Relaxed surfaces of LiMnAs (P4/nmm)

Miller indices refer to the conventional cell with roughly a = 4.0 Å, c = 6.3 Å. A slab's termination, or an adsorbate's site, needn't be the most stable one. Unless it was free, the lattice is the bulk crystal's, which may come from another functional.

A (001) slab (4 As, 4 Li and 4 Mn atoms), relaxed in r2SCAN+rVV10:
12
Lattice="3.9919 0 0 0 3.9919 0 0 0 25.2743" pbc="T T F"
Li 0.998 0.998 7.257
As 2.994 2.994 7.834
Mn 2.994 0.998 9.414
Mn 0.998 2.994 9.414
As 0.998 0.998 10.967
Li 2.994 2.994 11.684
Li 0.998 0.998 13.591
As 2.994 2.994 14.307
Mn 2.994 0.998 15.861
Mn 0.998 2.994 15.861
As 0.998 0.998 17.44
Li 2.994 2.994 18.017
